Relaxed structures: Ti3VAl2N2

In Ti3VAl2N2, every V atom was replaced by Nb, Ru or Ta. Each began in the structure of Ti3VAl2N2, and the atoms and the lattice relaxed within its symmetry.

Ti3VAl2N2 (P3m1), relaxed in r2SCAN+SOC (our DFT code):
{"group": "P3m1", "cell": {"a": 2.942, "c": 13.505}, "sites": [["Al", "1a", 0, 0, 0.676], ["Al", "1b", "1/3", "2/3", 0.1676], ["N", "1c", "2/3", "1/3", 0.4211], ["N", "1c", "2/3", "1/3", 0.9155], ["Ti", "1a", 0, 0, 0.0011], ["Ti", "1a", 0, 0, 0.334], ["Ti", "1b", "1/3", "2/3", 0.5089], ["V", "1b", "1/3", "2/3", 0.8338]]}

Ti3VAl2N2 (P3m1), relaxed in OFR2 (VASP):
{"group": "P3m1", "cell": {"a": 2.936, "c": 13.45}, "sites": [["Al", "1a", 0, 0, 0.6761], ["Al", "1b", "1/3", "2/3", 0.1676], ["N", "1c", "2/3", "1/3", 0.4211], ["N", "1c", "2/3", "1/3", 0.9154], ["Ti", "1a", 0, 0, 0.0013], ["Ti", "1a", 0, 0, 0.3337], ["Ti", "1b", "1/3", "2/3", 0.5091], ["V", "1b", "1/3", "2/3", 0.8337]]}

Ti3NbAl2N2 (P3m1), relaxed in r2SCAN+SOC (our DFT code):
{"group": "P3m1", "cell": {"a": 2.988, "c": 13.778}, "sites": [["Al", "1a", 0, 0, 0.6652], ["Al", "1b", "1/3", "2/3", 0.1711], ["N", "1c", "2/3", "1/3", 0.4179], ["N", "1c", "2/3", "1/3", 0.9279], ["Nb", "1b", "1/3", "2/3", 0.8301], ["Ti", "1a", 0, 0, 0.0094], ["Ti", "1a", 0, 0, 0.3336], ["Ti", "1b", "1/3", "2/3", 0.5027]]}

Ti3RuAl2N2 (P3m1), relaxed in PBEsol (our DFT code):
{"group": "P3m1", "cell": {"a": 3.02, "c": 13.074}, "sites": [["Al", "1a", 0, 0, 0.6776], ["Al", "1b", "1/3", "2/3", 0.1664], ["N", "1c", "2/3", "1/3", 0.4217], ["N", "1c", "2/3", "1/3", 0.9153], ["Ru", "1b", "1/3", "2/3", 0.838], ["Ti", "1a", 0, 0, 0.3352], ["Ti", "1a", 0, 0, 0.9971], ["Ti", "1b", "1/3", "2/3", 0.5067]]}

Ti3RuAl2N2 (P3m1), relaxed in r2SCAN+SOC (our DFT code):
{"group": "P3m1", "cell": {"a": 3.027, "c": 13.186}, "sites": [["Al", "1a", 0, 0, 0.6779], ["Al", "1b", "1/3", "2/3", 0.1662], ["N", "1c", "2/3", "1/3", 0.4217], ["N", "1c", "2/3", "1/3", 0.9169], ["Ru", "1b", "1/3", "2/3", 0.8361], ["Ti", "1a", 0, 0, 0.3345], ["Ti", "1a", 0, 0, 0.9974], ["Ti", "1b", "1/3", "2/3", 0.5073]]}

Ti3TaAl2N2 (P3m1), relaxed in r2SCAN+SOC (our DFT code):
{"group": "P3m1", "cell": {"a": 2.979, "c": 13.775}, "sites": [["Al", "1a", 0, 0, 0.6655], ["Al", "1b", "1/3", "2/3", 0.1712], ["N", "1c", "2/3", "1/3", 0.4183], ["N", "1c", "2/3", "1/3", 0.9261], ["Ta", "1b", "1/3", "2/3", 0.8295], ["Ti", "1a", 0, 0, 0.0098], ["Ti", "1a", 0, 0, 0.3338], ["Ti", "1b", "1/3", "2/3", 0.5036]]}

Ti3TaAl2N2 (P3m1), relaxed in OFR2 (VASP):
{"group": "P3m1", "cell": {"a": 2.973, "c": 13.724}, "sites": [["Al", "1a", 0, 0, 0.6653], ["Al", "1b", "1/3", "2/3", 0.1711], ["N", "1c", "2/3", "1/3", 0.4183], ["N", "1c", "2/3", "1/3", 0.9265], ["Ta", "1b", "1/3", "2/3", 0.8294], ["Ti", "1a", 0, 0, 0.0101], ["Ti", "1a", 0, 0, 0.3336], ["Ti", "1b", "1/3", "2/3", 0.5037]]}
